Relaxed crystal structures

CdAlCl4 (P-1), relaxed in r2SCAN+D4:
{"group": "P-1", "cell": {"a": 6.454, "b": 6.479, "c": 9.346, "alpha": 76.47, "beta": 83.65, "gamma": 60.2}, "sites": [["Cd", "2i", 0.0075, 0.046, 0.3568], ["Al", "2i", 0.3333, 0.4161, 0.2597], ["Cl", "2i", 0.0342, 0.7681, 0.174], ["Cl", "2i", 0.3089, 0.1489, 0.171], ["Cl", "2i", 0.3331, 0.3344, 0.4922], ["Cl", "2i", 0.3434, 0.5765, 0.8231]]}

HgAlCl4 (P-1), relaxed in r2SCAN+D4:
{"group": "P-1", "cell": {"a": 6.381, "b": 6.562, "c": 9.218, "alpha": 77.59, "beta": 85.29, "gamma": 60}, "sites": [["Hg", "2i", 0.0901, 0.0501, 0.3773], ["Al", "2i", 0.3447, 0.4333, 0.2532], ["Cl", "2i", 0.0343, 0.7741, 0.1771], ["Cl", "2i", 0.3228, 0.1557, 0.1664], ["Cl", "2i", 0.3426, 0.3327, 0.4896], ["Cl", "2i", 0.3328, 0.5631, 0.8233]]}

GaAlCl4 (Pnna), relaxed in r2SCAN+D4:
{"group": "Pnna", "cell": {"a": 7.136, "b": 9.479, "c": 9.444}, "sites": [["Ga", "4d", 0.6656, 0.25, 0.25], ["Al", "4c", 0.25, 0, 0.1827], ["Cl", "8e", 0.3294, 0.1775, 0.0544], ["Cl", "8e", 0.0097, 0.0429, 0.313]]}

GaAlF4 (P21/m), relaxed in r2SCAN+D4:
{"group": "P2_1/m", "cell": {"a": 7.158, "b": 7.019, "c": 6.374, "beta": 92.2}, "sites": [["Ga", "2e", 0.1554, 0.25, 0.4656], ["Ga", "2e", 0.6642, 0.25, 0.4817], ["Al", "2a", 0, 0, 0], ["Al", "2b", 0.5, 0, 0], ["F", "4f", 0.2504, 0.0383, 1.0191], ["F", "2e", 0.9665, 0.25, 0.9357], ["F", "2e", 0.531, 0.25, 0.9392], ["F", "4f", -0.0122, 0.0533, 0.2736], ["F", "4f", 0.5303, 0.0501, 0.2737]]}

GaAlBr4 (Pnna), relaxed in r2SCAN+D4:
{"group": "Pnna", "cell": {"a": 7.547, "b": 9.971, "c": 10.052}, "sites": [["Ga", "4d", 0.6435, 0.25, 0.25], ["Al", "4c", 0.25, 0, 0.1815], ["Br", "8e", 0.3309, 0.1817, 0.0517], ["Br", "8e", 0.0056, 0.0438, 0.3134]]}

GaAlCl4 (I41/a), relaxed in r2SCAN+D4:
{"group": "I4_1/a", "origin": 2, "cell": {"a": 6.459, "c": 15.177}, "sites": [["Ga", "4b", 0, 0.25, 0.625], ["Al", "4a", 0, 0.25, 0.125], ["Cl", "16f", 0.137, 0.0074, 0.2029]]}

GaAlCl4 (Pnma), relaxed in r2SCAN+D4:
{"group": "Pnma", "cell": {"a": 10.137, "b": 6.937, "c": 9.38}, "sites": [["Ga", "4c", 0.2303, 0.25, 0.2502], ["Al", "4c", 0.0603, 0.25, 0.6816], ["Cl", "4c", 0.8901, 0.25, 0.5482], ["Cl", "4c", 0.2422, 0.25, 0.565], ["Cl", "8d", 0.0569, 1.0002, 0.818]]}

HgAlF4 (P-1), relaxed in r2SCAN+D4:
{"group": "P-1", "cell": {"a": 4.991, "b": 5.032, "c": 7.031, "alpha": 96.82, "beta": 80.12, "gamma": 91.16}, "sites": [["Hg", "2i", 0.3824, 0.136, 0.3995], ["Al", "1a", 0, 0, 0], ["Al", "1e", 0.5, 0.5, 0], ["F", "2i", 1.001, 0.089, 0.2511], ["F", "2i", 0.3662, 0.5118, 0.2528], ["F", "2i", 0.2244, 0.28, -0.0588], ["F", "2i", 0.3009, 0.792, -0.0171]]}

GaAlCl4 (Pnna), relaxed in r2SCAN:
{"group": "Pnna", "cell": {"a": 7.201, "b": 9.623, "c": 9.604}, "sites": [["Ga", "4d", 0.6487, 0.25, 0.25], ["Al", "4c", 0.25, 0, 0.1838], ["Cl", "8e", 0.3254, 0.1763, 0.0578], ["Cl", "8e", 0.01, 0.0395, 0.3109]]}
